Relaxed point defects in AlInGa2As4 (I-42m)

Each is one defect in a periodic cell, named by the atoms that it adds and removes. Nearby atoms may have rearranged, and its site needn't be the most stable one. Unless it was free, the lattice is the bulk crystal's, which may come from another functional.

One As vacancy (Al6As23Ga12In6, charge +3), relaxed in r2SCAN+rVV10:
47
Lattice="2.8775 -8.6326 -5.7614 2.8775 8.6326 -5.7614 8.6326 -2.8775 5.7614" pbc="T T T"
Ga 5.787 -2.904 -8.69
Ga 5.476 3.213 -8.377
Ga 8.951 -0.309 -8.348
As 4.201 -4.226 -7.298
As 4.239 1.492 -7.256
As 7.229 -1.545 -7.222
In 5.995 -5.511 -6.007
Al 2.902 -2.831 -5.786
Al 8.64 -2.899 -5.728
In 5.779 0.038 -5.732
In 11.488 -0.044 -5.728
Al 8.604 2.845 -5.739
In 5.726 5.718 -5.728
As 4.252 -1.492 -4.287
As 4.25 4.198 -4.254
As 7.27 -4.246 -4.184
As 13.061 -4.198 -4.223
As 9.965 -1.501 -4.239
As 7.269 1.509 -4.229
Ga 8.691 -5.78 -2.884
Ga 11.473 -2.852 -2.898
Ga 5.744 -2.81 -2.892
Ga 2.872 0.013 -2.943
Ga 5.774 2.869 -2.862
Ga 11.464 2.876 -2.916
Ga 8.625 5.705 -2.901
Ga 8.626 0.013 -2.846
As 10.114 -10.1 -1.553
As 1.425 -1.412 -1.554
As 7.136 -7.102 -1.493
As 4.431 -4.371 -1.504
As 10.151 -4.379 -1.505
As 7.122 -1.362 -1.488
As 4.391 1.306 -1.508
As 10.154 1.374 -1.492
As 7.119 4.391 -1.477
Al 11.249 5.475 -0.326
In 8.623 -2.886 -0.021
Al 5.799 0.017 0.002
Al 11.494 -0.004 -0.002
In 8.655 2.893 -0.001
As 10.112 -7.075 1.422
As 4.422 -1.404 1.442
As 7.112 -4.392 1.466
As 10.136 -1.387 1.466
As 7.154 1.375 1.492
Ga 8.661 -0.017 2.817

One As vacancy (Al6As23Ga12In6, charge -3), loosely relaxed in r2SCAN+rVV10:
47
Lattice="2.8775 -8.6326 -5.7614 2.8775 8.6326 -5.7614 8.6326 -2.8775 5.7614" pbc="T T T"
Ga 5.707 2.534 -8.996
Ga 5.755 -2.817 -8.61
As 4.253 -4.219 -7.276
As 7.304 -1.537 -7.218
As 4.195 1.523 -7.206
In 5.403 -6.104 -5.764
In 5.734 -0.028 -5.775
Al 8.573 -2.962 -5.731
Al 2.878 2.894 -5.706
Al 3.522 -7.97 -4.999
As 7.11 -4.419 -4.385
As 9.983 -1.554 -4.266
As 4.206 -1.55 -4.285
As 7.283 1.512 -4.297
As 4.281 4.302 -4.26
As 13.237 -4.008 -4.246
Ga 5.429 -8.673 -3.257
Ga 8.54 -5.814 -2.937
Ga 5.715 -2.99 -2.935
Ga 8.649 0 -2.892
Ga 5.801 2.908 -2.891
Ga 11.527 -2.896 -2.847
Ga 2.893 -0.036 -2.839
As 6.971 -7.228 -1.671
As 4.295 -4.555 -1.652
As 10.081 -4.436 -1.542
As 7.108 -1.409 -1.549
As 4.423 1.403 -1.521
As 10.17 1.398 -1.472
As 7.175 4.422 -1.48
As 10.316 -10.164 -1.31
As 1.347 -1.196 -1.321
In 8.565 -8.628 -0.098
Al 5.76 -5.776 -0.098
In 2.95 -2.886 -0.11
Al 11.451 -5.799 -0.031
In 8.645 -2.873 -0.001
Al 5.781 0.005 -0.05
In 8.779 3.019 0.061
As 7.171 1.408 1.444
As 10.062 -7.116 1.485
As 7.118 -4.403 1.487
As 4.463 -1.386 1.473
As 10.136 -1.359 1.541
Ga 8.707 -5.657 2.949
Ga 5.874 -2.804 2.944
Ga 8.587 0.021 2.93

One As vacancy (Al6As23Ga12In6, charge +1), relaxed in r2SCAN+rVV10:
47
Lattice="2.8775 -8.6326 -5.7614 2.8775 8.6326 -5.7614 8.6326 -2.8775 5.7614" pbc="T T T"
Ga 5.75 -2.904 -8.658
Ga 8.949 -0.268 -8.391
Ga 5.536 3.174 -8.445
As 4.247 1.494 -7.284
As 4.279 -4.301 -7.229
As 7.248 -1.54 -7.245
Al 3.12 -8.405 -5.774
Al 2.888 2.893 -5.77
In 5.74 5.777 -5.752
Al 8.54 -3.004 -5.747
In 11.489 -0.082 -5.742
In 5.776 0.022 -5.747
Al 8.602 2.854 -5.737
In 5.246 -6.236 -5.577
As 7.053 -4.456 -4.37
As 13.192 -4.106 -4.293
As 9.924 -1.572 -4.273
As 4.236 -1.521 -4.321
As 4.264 4.246 -4.267
As 7.238 1.526 -4.222
Ga 8.622 -5.742 -2.976
Ga 5.781 -2.887 -2.975
Ga 11.522 -2.888 -2.947
Ga 2.935 0.01 -2.919
Ga 8.637 0.006 -2.885
Ga 5.717 2.891 -2.819
As 10.135 -4.385 -1.566
As 10.194 -10.114 -1.505
As 7.157 -7.097 -1.485
As 4.43 -4.35 -1.501
As 7.116 -1.377 -1.542
As 1.414 -1.327 -1.517
As 10.165 1.379 -1.51
As 7.139 4.402 -1.488
As 4.301 1.406 -1.435
Al 11.519 -5.75 -0.094
Al 5.793 0.058 -0.072
In 8.666 -2.849 -0.041
In 8.738 2.968 -0.004
As 10.092 -7.066 1.425
As 4.483 -1.382 1.441
As 7.174 1.417 1.433
As 7.141 -4.376 1.451
As 10.161 -1.359 1.482
Ga 8.643 0.056 2.841
Ga 8.615 -5.701 2.895
Ga 5.816 -2.906 2.898

One As vacancy (Al6As23Ga12In6, charge -1), relaxed in r2SCAN+rVV10:
47
Lattice="2.8775 -8.6326 -5.7614 2.8775 8.6326 -5.7614 8.6326 -2.8775 5.7614" pbc="T T T"
Ga 5.778 -2.818 -8.658
Ga 8.278 0.42 -8.527
Ga 6.155 2.503 -8.534
As 4.274 -4.244 -7.296
As 7.272 -1.491 -7.239
As 4.275 1.469 -7.243
In 5.211 -6.268 -5.769
Al 2.925 2.891 -5.768
Al 8.517 -2.988 -5.744
In 5.721 -0.068 -5.71
In 11.5 -0.044 -5.709
As 7.027 -4.486 -4.396
As 13.221 -4.037 -4.337
As 4.21 -1.601 -4.276
As 7.262 1.505 -4.264
As 4.272 4.285 -4.273
As 9.932 -1.592 -4.248
Ga 8.589 -5.751 -2.951
Ga 5.764 -2.967 -2.921
Ga 11.551 -2.893 -2.894
Ga 2.931 -0.015 -2.928
Ga 8.611 -0.017 -2.871
Ga 5.757 2.893 -2.879
As 10.145 -10.065 -1.554
As 10.14 -4.422 -1.539
As 1.415 -1.361 -1.536
As 7.088 -1.401 -1.512
As 4.35 1.397 -1.505
As 10.168 1.357 -1.505
As 7.125 4.417 -1.495
As 7.171 -7.073 -1.425
As 4.429 -4.382 -1.419
Al 0.263 0.294 -0.135
Al 11.475 -5.85 -0.037
In 8.654 -2.879 -0.024
In 2.92 -2.801 0.03
Al 5.725 0.024 -0.038
In 8.763 3.002 -0.022
Al 5.822 -5.71 0.071
As 7.158 1.445 1.393
As 10.167 -1.357 1.471
As 10.309 -7.328 1.565
As 7.167 -4.348 1.565
As 4.251 -1.141 1.557
Ga 8.631 0.086 2.803
Ga 8.731 -5.828 2.881
Ga 5.691 -2.771 2.878

One As vacancy (Al6As23Ga12In6, charge +2, atomic moments summing to 0.4 μB), relaxed in r2SCAN+rVV10:
47
Lattice="2.8775 -8.6326 -5.7614 2.8775 8.6326 -5.7614 8.6326 -2.8775 5.7614" pbc="T T T"
Ga 5.786 -2.925 -8.653
Ga 8.936 -0.255 -8.401
Ga 5.54 3.179 -8.444
As 4.259 1.499 -7.281
As 4.246 -4.263 -7.247
As 7.242 -1.525 -7.247
Al 8.594 -2.938 -5.758
In 5.589 -5.898 -5.672
In 11.485 -0.055 -5.744
In 5.776 0.029 -5.742
Al 8.602 2.852 -5.737
In 5.737 5.735 -5.738
As 7.192 -4.313 -4.269
As 4.251 -1.505 -4.295
As 9.948 -1.531 -4.268
As 4.256 4.214 -4.263
As 13.091 -4.198 -4.234
As 7.248 1.521 -4.225
Ga 8.666 -5.739 -2.92
Ga 11.495 -2.853 -2.919
Ga 5.78 -2.835 -2.917
Ga 2.915 0.018 -2.923
Ga 8.639 0.016 -2.878
Ga 8.648 5.715 -2.893
Ga 5.737 2.883 -2.832
As 10.143 -10.099 -1.547
As 7.148 -7.088 -1.492
As 4.438 -4.357 -1.504
As 10.152 -4.365 -1.529
As 1.43 -1.389 -1.549
As 7.133 -1.353 -1.511
As 4.344 1.365 -1.459
As 10.161 1.375 -1.504
As 7.131 4.396 -1.488
Al 11.397 5.618 -0.215
Al 11.529 -5.718 -0.058
In 8.646 -2.86 -0.025
Al 5.795 0.038 -0.036
Al 11.514 0.003 -0.016
In 8.677 2.911 -0.01
As 10.109 -7.073 1.414
As 4.447 -1.39 1.434
As 7.129 -4.382 1.458
As 10.158 -1.371 1.477
As 7.155 1.391 1.476
Ga 8.67 0.029 2.832
Ga 8.601 -5.742 2.857

One As vacancy (Al6As23Ga12In6, charge -2, atomic moments summing to 0.6 μB), loosely relaxed in r2SCAN+rVV10:
47
Lattice="2.8775 -8.6326 -5.7614 2.8775 8.6326 -5.7614 8.6326 -2.8775 5.7614" pbc="T T T"
Ga 8.193 0.3 -8.746
Ga 5.772 -2.84 -8.617
As 4.244 -4.234 -7.271
As 4.323 1.521 -7.292
As 7.288 -1.526 -7.222
Al 3.239 -8.356 -5.766
In 11.48 -0.018 -5.766
Al 2.951 2.881 -5.778
In 5.148 -6.215 -5.659
Al 8.526 -3.001 -5.73
In 5.731 -0.05 -5.747
As 7.036 -4.471 -4.371
As 13.224 -4.058 -4.304
As 4.218 -1.572 -4.28
As 9.951 -1.582 -4.261
As 7.261 1.51 -4.264
As 4.278 4.282 -4.258
Ga 3.303 -6.051 -2.986
Ga 8.563 -5.772 -2.924
Ga 5.761 -2.949 -2.903
Ga 11.565 -2.866 -2.884
Ga 2.934 -0.008 -2.898
Ga 8.634 -0.004 -2.883
Ga 5.747 2.875 -2.85
As 10.12 -4.391 -1.551
As 10.198 -10.123 -1.486
As 7.081 -7.141 -1.509
As 1.415 -1.359 -1.509
As 7.1 -1.369 -1.519
As 10.182 1.365 -1.498
As 7.14 4.399 -1.48
As 4.411 -4.388 -1.444
As 4.314 1.42 -1.444
Al 11.442 -5.802 -0.036
Al 5.809 -5.732 0.023
In 8.647 -2.858 -0.015
In 2.952 -2.814 0.035
Al 5.729 0.023 -0.027
In 8.766 2.983 0.01
As 7.158 1.429 1.425
As 10.218 -7.245 1.527
As 7.152 -4.366 1.531
As 10.177 -1.35 1.482
As 4.335 -1.215 1.569
Ga 8.625 0.058 2.844
Ga 8.71 -5.785 2.867
Ga 5.743 -2.804 2.892

One Ga vacancy (Al6As24Ga11In6, charge -3), loosely relaxed in r2SCAN+rVV10:
47
Lattice="2.8775 -8.6326 -5.7614 2.8775 8.6326 -5.7614 8.6326 -2.8775 5.7614" pbc="T T T"
Ga 5.751 -2.881 -8.635
As 4.37 1.675 -7.406
As 7.262 -1.496 -7.253
As 4.237 -4.238 -7.216
Al 8.62 -2.864 -5.756
In 5.653 0.063 -5.833
Al 2.92 2.8 -5.824
Al 2.978 -8.609 -5.701
In 5.679 -5.844 -5.687
As 7.244 -4.244 -4.279
As 4.254 -1.523 -4.279
As 10.017 -1.502 -4.276
As 7.26 1.517 -4.31
As 4.234 4.245 -4.291
As 13.018 -4.223 -4.248
As 4.126 -7.182 -4.107
Ga 5.717 -8.606 -2.966
Ga 8.609 -5.744 -2.878
Ga 2.886 -0.032 -2.881
Ga 8.638 0.018 -2.909
Ga 5.754 2.879 -2.91
Ga 5.695 -2.942 -2.811
Ga 11.555 -2.796 -2.791
As 4.251 -4.551 -1.674
As 7.114 -7.133 -1.494
As 10.144 -4.382 -1.499
As 1.368 -1.387 -1.486
As 7.12 -1.356 -1.514
As 4.386 1.376 -1.489
As 10.156 1.368 -1.5
As 7.117 4.391 -1.488
As 10.16 -10.146 -1.443
Al 5.7 -5.676 -0.089
In 2.966 -2.961 -0.083
In 8.623 -2.873 0.003
Al 5.758 -0.008 -0.005
In 8.659 2.882 0.007
In 8.698 -8.526 0.068
Al 11.417 -5.792 0.061
As 7.103 -4.395 1.49
As 4.395 -1.392 1.489
As 10.148 -1.362 1.504
As 7.124 1.367 1.501
As 10.272 -7.219 1.653
Ga 8.688 -5.788 2.796
Ga 5.783 -2.866 2.898
Ga 8.637 -0.001 2.912

One Ga vacancy (Al6As24Ga11In6, charge -2, atomic moments summing to 0.6 μB), loosely relaxed in r2SCAN+rVV10:
47
Lattice="2.8775 -8.6326 -5.7614 2.8775 8.6326 -5.7614 8.6326 -2.8775 5.7614" pbc="T T T"
Al 5.775 0.006 -11.479
Ga 5.76 -2.88 -8.647
Ga 8.606 0.019 -8.633
As 4.401 1.67 -7.448
As 4.239 -4.231 -7.235
As 7.246 -1.504 -7.234
Al 8.629 -2.868 -5.753
In 5.648 0.072 -5.82
Al 2.942 2.796 -5.836
In 5.719 -5.778 -5.713
As 7.261 -4.232 -4.258
As 4.259 -1.517 -4.269
As 10.012 -1.507 -4.27
As 7.255 1.522 -4.302
As 4.238 4.235 -4.294
As 4.185 -7.224 -4.182
As 12.998 -4.241 -4.244
Ga 8.624 -5.747 -2.875
Ga 2.879 -0.026 -2.885
Ga 8.629 0.012 -2.914
Ga 5.751 2.878 -2.903
Ga 5.702 -2.934 -2.804
Ga 11.55 -2.8 -2.789
As 4.245 -4.561 -1.702
As 10.142 -10.136 -1.467
As 7.122 -7.11 -1.473
As 10.143 -4.382 -1.491
As 1.379 -1.38 -1.469
As 7.117 -1.355 -1.504
As 4.381 1.369 -1.487
As 10.153 1.355 -1.5
As 7.115 4.387 -1.489
Al 5.689 -5.668 -0.07
In 2.961 -2.973 -0.073
Al 11.45 -5.775 0.046
In 8.628 -2.869 0.005
Al 5.754 -0.005 0.002
In 8.648 2.868 0.003
In 8.683 -8.551 0.067
As 7.108 -4.387 1.494
As 4.368 -1.381 1.487
As 10.161 -1.362 1.493
As 7.122 1.362 1.507
As 10.26 -7.198 1.619
Ga 8.674 -5.785 2.845
Ga 5.765 -2.87 2.899
Ga 8.646 -0.002 2.897

One Al vacancy (Al5As24Ga12In6, charge -3), loosely relaxed in r2SCAN+rVV10:
47
Lattice="2.8775 -8.6326 -5.7614 2.8775 8.6326 -5.7614 8.6326 -2.8775 5.7614" pbc="T T T"
Ga 5.669 -2.827 -8.7
As 4.248 -4.272 -7.263
As 7.268 -1.519 -7.281
As 4.241 1.512 -7.272
Al 2.879 -2.922 -5.766
Al 8.634 -2.875 -5.777
In 5.754 -0.007 -5.781
Al 2.882 2.875 -5.762
In 5.665 -5.844 -5.685
As 4.051 -7.46 -4.426
As 13.201 -4.063 -4.391
As 7.257 -4.261 -4.285
As 4.241 -1.523 -4.267
As 10.016 -1.519 -4.265
As 7.265 1.514 -4.263
As 4.247 4.267 -4.273
Ga 5.686 -8.555 -2.966
Ga 2.961 -5.829 -2.957
Ga 8.63 -5.764 -2.879
Ga 11.575 -2.956 -2.938
Ga 5.761 -2.891 -2.885
Ga 8.665 0.009 -2.876
Ga 5.748 2.9 -2.87
Ga 2.815 -0.082 -2.826
As 7.115 -7.133 -1.493
As 4.388 -4.395 -1.49
As 10.148 -4.395 -1.487
As 7.129 -1.362 -1.493
As 4.37 1.37 -1.503
As 10.151 1.396 -1.478
As 7.15 4.391 -1.486
As 1.213 -1.202 -1.354
As 10.311 -10.312 -1.349
In 8.702 -8.707 -0.088
In 2.818 -2.805 -0.087
Al 5.777 -5.74 0.009
In 8.64 -2.882 0.026
Al 5.739 0.014 -0.005
In 8.715 2.961 0.104
As 10.14 -7.151 1.499
As 7.125 -4.389 1.532
As 4.376 -1.363 1.49
As 10.151 -1.362 1.515
As 7.131 1.371 1.489
Ga 8.736 -5.698 2.937
Ga 5.815 -2.78 2.939
Ga 8.55 -0.065 2.943

One Al vacancy (Al5As24Ga12In6, charge -2, atomic moments summing to 0.6 μB), loosely relaxed in r2SCAN+rVV10:
47
Lattice="2.8775 -8.6326 -5.7614 2.8775 8.6326 -5.7614 8.6326 -2.8775 5.7614" pbc="T T T"
Ga 5.663 -2.82 -8.681
As 7.263 -1.518 -7.269
As 4.244 1.509 -7.273
As 4.252 -4.269 -7.244
Al 8.63 -2.878 -5.775
In 5.746 -0.01 -5.772
Al 2.9 2.891 -5.782
Al 8.634 2.874 -5.76
In 5.673 -5.834 -5.665
As 4.06 -7.454 -4.414
As 13.21 -4.069 -4.392
As 7.258 -4.258 -4.27
As 4.231 -1.525 -4.255
As 10.019 -1.539 -4.256
As 7.259 1.508 -4.263
As 4.232 4.271 -4.256
Ga 5.683 -8.553 -2.937
Ga 2.961 -5.833 -2.935
Ga 8.632 -5.764 -2.871
Ga 11.586 -2.962 -2.931
Ga 5.759 -2.887 -2.876
Ga 2.839 -0.006 -2.865
Ga 8.661 0.007 -2.883
Ga 5.755 2.901 -2.873
As 7.139 -7.154 -1.479
As 4.362 -4.371 -1.483
As 10.156 -4.4 -1.491
As 7.13 -1.359 -1.496
As 1.205 -1.197 -1.458
As 4.374 1.386 -1.49
As 10.134 1.391 -1.475
As 7.146 4.381 -1.476
In 8.726 -8.739 -0.028
Al 11.504 -5.794 0
In 8.647 -2.879 0.003
In 2.795 -2.78 -0.014
Al 5.75 0.015 -0.007
In 8.714 2.96 0.119
As 10.15 -7.151 1.518
As 7.114 -4.392 1.487
As 4.384 -1.341 1.51
As 10.157 -1.343 1.478
As 7.13 1.367 1.503
Ga 8.65 -5.723 2.903
Ga 5.796 -2.841 2.908
Ga 8.601 -0.044 2.917
As 7.464 -1.709 4.332

One In vacancy (Al6As24Ga12In5, charge -3), relaxed in r2SCAN+rVV10:
47
Lattice="2.8775 -8.6326 -5.7614 2.8775 8.6326 -5.7614 8.6326 -2.8775 5.7614" pbc="T T T"
Al 5.765 -0.003 -11.506
Ga 5.871 -2.817 -8.564
Ga 8.562 -0.092 -8.559
Ga 5.664 2.813 -8.549
As 4.255 -4.214 -7.246
As 7.094 -1.332 -7.058
As 4.434 1.329 -7.051
Al 2.939 2.818 -5.854
In 5.761 -5.765 -5.754
Al 8.584 -2.816 -5.85
In 5.75 5.716 -5.761
Al 2.951 -2.802 -5.69
In 11.491 0.015 -5.735
Al 8.548 2.806 -5.709
As 4.441 -1.315 -4.464
As 7.057 1.314 -4.491
As 7.275 -4.212 -4.274
As 9.981 -1.53 -4.258
As 4.22 4.216 -4.258
As 4.24 -7.269 -4.227
As 13.037 -4.229 -4.213
Ga 5.661 -2.813 -2.967
Ga 2.952 -0.084 -2.977
Ga 8.562 0.093 -3.004
Ga 5.843 2.809 -2.994
Ga 8.623 -5.736 -2.87
Ga 11.511 2.873 -2.879
Ga 8.632 5.745 -2.889
Ga 11.578 -2.763 -2.796
As 10.146 -10.136 -1.49
As 7.099 -7.118 -1.498
As 4.399 -4.405 -1.514
As 10.171 -4.386 -1.495
As 1.381 -1.356 -1.503
As 7.12 -1.357 -1.544
As 4.391 1.37 -1.531
As 10.131 1.35 -1.51
As 7.113 4.378 -1.506
In 8.628 -2.862 -0.023
Al 5.754 -0.003 -0.035
In 8.665 2.905 0.007
As 10.169 -7.109 1.501
As 7.113 -4.403 1.477
As 4.383 -1.359 1.493
As 10.169 -1.359 1.485
As 7.12 1.37 1.494
Ga 8.662 0.01 2.881

One In vacancy (Al6As24Ga12In5, charge -2, atomic moments summing to 0.5 μB), relaxed in r2SCAN+rVV10:
47
Lattice="2.8775 -8.6326 -5.7614 2.8775 8.6326 -5.7614 8.6326 -2.8775 5.7614" pbc="T T T"
Ga 5.774 -2.846 -8.616
Ga 8.599 -0.002 -8.61
Ga 5.695 2.841 -8.57
As 4.233 -4.219 -7.242
As 7.187 -1.428 -7.189
As 4.435 1.339 -7.105
In 5.773 -5.749 -5.773
Al 2.945 2.805 -5.806
In 5.748 5.723 -5.767
Al 2.95 -2.797 -5.677
Al 8.599 -2.835 -5.738
In 11.505 0.014 -5.74
Al 8.545 2.811 -5.692
As 4.454 -1.318 -4.471
As 7.059 1.308 -4.484
As 4.238 -7.243 -4.256
As 13.01 -4.223 -4.252
As 7.25 -4.222 -4.237
As 9.993 -1.497 -4.231
As 4.237 4.22 -4.246
Ga 2.962 -0.087 -2.977
Ga 8.554 0.096 -2.972
Ga 5.83 2.794 -2.972
Ga 8.635 -5.737 -2.861
Ga 5.649 -2.8 -2.947
Ga 11.514 2.876 -2.875
Ga 8.63 5.751 -2.883
Ga 11.564 -2.797 -2.81
As 10.147 -10.137 -1.492
As 7.108 -7.102 -1.479
As 4.405 -4.401 -1.501
As 10.172 -4.387 -1.485
As 1.389 -1.355 -1.51
As 7.115 -1.359 -1.529
As 10.15 1.339 -1.504
As 4.387 1.362 -1.526
As 7.079 4.401 -1.512
In 8.622 -2.867 -0.019
Al 0.016 -0.003 0.001
Al 5.753 -0.001 -0.027
In 8.643 2.889 -0.01
As 10.165 -7.107 1.504
As 7.109 -4.402 1.49
As 4.378 -1.361 1.497
As 10.168 -1.376 1.494
As 7.115 1.369 1.498
Ga 8.657 0.003 2.875

One interstitial As atom (Al6As25Ga12In6, charge +1), loosely relaxed in r2SCAN+rVV10:
49
Lattice="2.8775 -8.6326 -5.7614 2.8775 8.6326 -5.7614 8.6326 -2.8775 5.7614" pbc="T T T"
Ga 5.626 -2.911 -8.745
Ga 8.773 -1.007 -8.661
As 4.057 -4.132 -7.367
As 4.227 1.594 -7.302
As 7.096 -1.711 -7.172
In 5.654 -5.515 -5.932
In 5.666 5.625 -5.851
In 11.446 -0.021 -5.805
In 5.727 0.084 -5.815
Al 8.611 -2.941 -5.714
Al 8.524 2.972 -5.724
As 4.061 -6.974 -4.404
As 12.983 -4.195 -4.312
As 4.231 -1.452 -4.303
As 9.93 -1.473 -4.28
As 7.219 1.536 -4.265
As 4.174 4.207 -4.271
As 7.213 -4.219 -4.236
As 6.286 -7.468 -3.597
Ga 2.782 -5.607 -2.899
Ga 5.746 -2.775 -2.892
Ga 11.52 -2.776 -2.935
Ga 2.839 0.02 -2.907
Ga 8.578 0.025 -2.87
Ga 11.518 2.828 -2.873
Ga 5.692 2.858 -2.87
Ga 8.726 -5.578 -2.838
Ga 8.763 5.509 -2.793
As 4.381 -4.365 -1.584
As 10.113 -10.171 -1.495
As 10.161 -4.185 -1.483
As 1.364 -1.373 -1.513
As 7.018 -1.245 -1.455
As 4.271 1.409 -1.479
As 10.107 1.365 -1.494
As 7.08 4.333 -1.467
As 7.192 -6.853 -1.401
Al 11.445 -5.643 -0.027
In 8.532 -2.789 -0.007
Al 11.44 -0.019 -0.01
In 8.593 2.838 0.028
Al 5.579 0.069 0.104
As 4.634 -1.855 1.349
As 10.079 -7.073 1.415
As 7.196 -4.476 1.485
As 10.077 -1.354 1.508
As 7.039 1.394 1.542
Ga 8.542 -0.015 2.859
Al 8.639 -2.89 5.732

One interstitial As atom (Al6As25Ga12In6, charge -1), loosely relaxed in r2SCAN+rVV10:
49
Lattice="2.8775 -8.6326 -5.7614 2.8775 8.6326 -5.7614 8.6326 -2.8775 5.7614" pbc="T T T"
Ga 5.756 -2.824 -8.706
Ga 8.795 -0.154 -8.402
Ga 5.598 3.033 -8.419
As 4.277 -4.187 -7.341
As 7.258 -1.581 -7.177
As 4.205 1.486 -7.165
In 5.832 -5.673 -5.798
Al 8.627 2.836 -5.781
Al 2.953 -8.535 -5.73
Al 2.883 -2.954 -5.738
Al 8.654 -2.925 -5.712
In 11.598 -0.059 -5.721
In 5.752 -0.036 -5.715
As 3.397 -6.287 -4.776
As 5.187 -8.118 -4.748
As 13.065 -4.15 -4.28
As 7.29 1.488 -4.273
As 4.258 4.269 -4.28
As 7.289 -4.261 -4.191
As 4.226 -1.547 -4.245
As 10.012 -1.524 -4.234
Ga 5.742 -2.886 -2.856
Ga 11.515 -2.892 -2.851
Ga 2.848 -0.022 -2.871
Ga 8.627 -0.019 -2.855
Ga 5.779 2.869 -2.93
Ga 11.396 2.919 -2.896
Ga 8.659 5.669 -2.906
Ga 8.659 -5.792 -2.842
As 10.117 -10.217 -1.559
As 1.274 -1.383 -1.552
As 4.418 1.388 -1.571
As 10.161 -4.414 -1.458
As 7.097 -1.363 -1.47
As 10.118 1.365 -1.47
As 7.119 4.365 -1.494
As 7.196 -7.15 -1.414
As 4.386 -4.358 -1.425
In 8.628 -2.882 0.005
In 2.84 -2.796 -0.011
Al 5.702 0.016 0.015
Al 11.482 0.012 0.041
In 8.653 2.914 0.035
As 7.083 -4.413 1.452
As 4.471 -1.463 1.535
As 10.122 -1.37 1.515
As 7.123 1.371 1.496
As 10.028 -7.025 1.563
Ga 8.608 -0.008 2.896

One interstitial As atom (Al6As25Ga12In6, charge -3), loosely relaxed in r2SCAN+rVV10:
49
Lattice="2.8775 -8.6326 -5.7614 2.8775 8.6326 -5.7614 8.6326 -2.8775 5.7614" pbc="T T T"
Ga 5.703 -2.976 -8.544
Ga 8.621 0.14 -8.5
As 4.114 -4.391 -7.318
As 7.274 -1.523 -7.224
As 4.229 1.589 -7.216
Al 8.682 -2.868 -5.767
In 5.748 0.005 -5.779
In 5.706 5.62 -5.789
In 5.692 -5.758 -5.739
As 7.266 -4.202 -4.296
As 4.229 -1.517 -4.307
As 10.072 -1.502 -4.298
As 7.29 1.502 -4.3
As 13.264 -4.206 -4.217
As 4.2 4.19 -4.246
As 4.223 -7.001 -3.958
Ga 8.708 -5.703 -2.983
Ga 11.625 -2.857 -2.921
Ga 5.777 -2.817 -2.918
Ga 2.828 -0.064 -2.892
Ga 8.645 -0.014 -2.892
Ga 5.763 2.865 -2.908
Ga 2.811 -5.538 -2.775
Ga 9.039 5.591 -2.634
As 1.344 -1.597 -1.68
As 7.136 4.463 -1.595
As 7.299 -7.128 -1.456
As 10.19 -4.344 -1.539
As 7.08 -1.304 -1.496
As 4.372 1.393 -1.54
As 10.137 1.384 -1.519
As 4.488 -4.335 -1.448
As 10.642 -10.543 -1.059
In 8.856 -8.871 -0.178
Al 5.81 -5.81 -0.051
Al 11.527 -5.784 -0.067
In 8.779 3.135 -0.067
In 8.598 -2.88 -0.042
Al 11.418 -0.02 0.036
Al 5.673 0.055 0.068
Al 0.745 -0.219 0.331
As 3.246 -0.682 0.825
As 7.227 1.647 1.294
As 10.133 -7.171 1.385
As 7.152 -4.479 1.443
As 10.076 -1.418 1.506
As 5.959 -0.884 2.273
Ga 8.616 -5.884 2.703
Ga 8.281 -0.266 2.785

One interstitial As atom (Al6As25Ga12In6, charge +2, atomic moments summing to 0.5 μB), loosely relaxed in r2SCAN+rVV10:
49
Lattice="2.8775 -8.6326 -5.7614 2.8775 8.6326 -5.7614 8.6326 -2.8775 5.7614" pbc="T T T"
Ga 5.902 -2.772 -8.757
Ga 8.784 -0.088 -8.542
Ga 5.738 2.863 -8.511
As 4.273 -4.222 -7.401
As 7.295 -1.499 -7.223
As 4.211 1.468 -7.234
In 5.981 -5.782 -5.784
Al 8.653 -2.905 -5.761
Al 8.605 2.846 -5.754
In 5.722 5.728 -5.769
In 5.75 -0.007 -5.743
In 11.44 -0.031 -5.744
As 3.18 -5.497 -5.521
As 12.994 -4.255 -4.275
As 4.251 -1.525 -4.255
As 7.262 1.484 -4.261
As 4.246 4.196 -4.269
As 4.301 -7.382 -4.219
As 7.294 -4.223 -4.227
As 9.977 -1.545 -4.24
Ga 8.649 -5.787 -2.893
Ga 5.741 -2.888 -2.877
Ga 11.5 -2.897 -2.88
Ga 2.833 -0.034 -2.919
Ga 8.605 -0.031 -2.884
Ga 5.765 2.844 -2.887
Ga 8.577 5.708 -2.894
Ga 11.335 2.966 -2.775
As 4.409 1.274 -1.565
As 10.096 -10.176 -1.519
As 7.139 -7.093 -1.484
As 4.397 -4.393 -1.483
As 10.127 -4.407 -1.521
As 1.353 -1.38 -1.501
As 7.114 -1.401 -1.503
As 10.102 1.325 -1.482
As 7.096 4.352 -1.495
Al 11.51 -5.68 -0.005
In 8.614 -2.911 -0.021
Al 5.75 -0.051 -0.022
Al 11.485 -0.018 -0.002
In 8.607 2.853 -0.001
Al 11.488 5.714 -0.024
As 7.073 -4.385 1.476
As 4.381 -1.41 1.475
As 10.126 -1.409 1.463
As 7.084 1.341 1.466
As 10.034 -7.055 1.565
Ga 8.585 -0.057 2.782
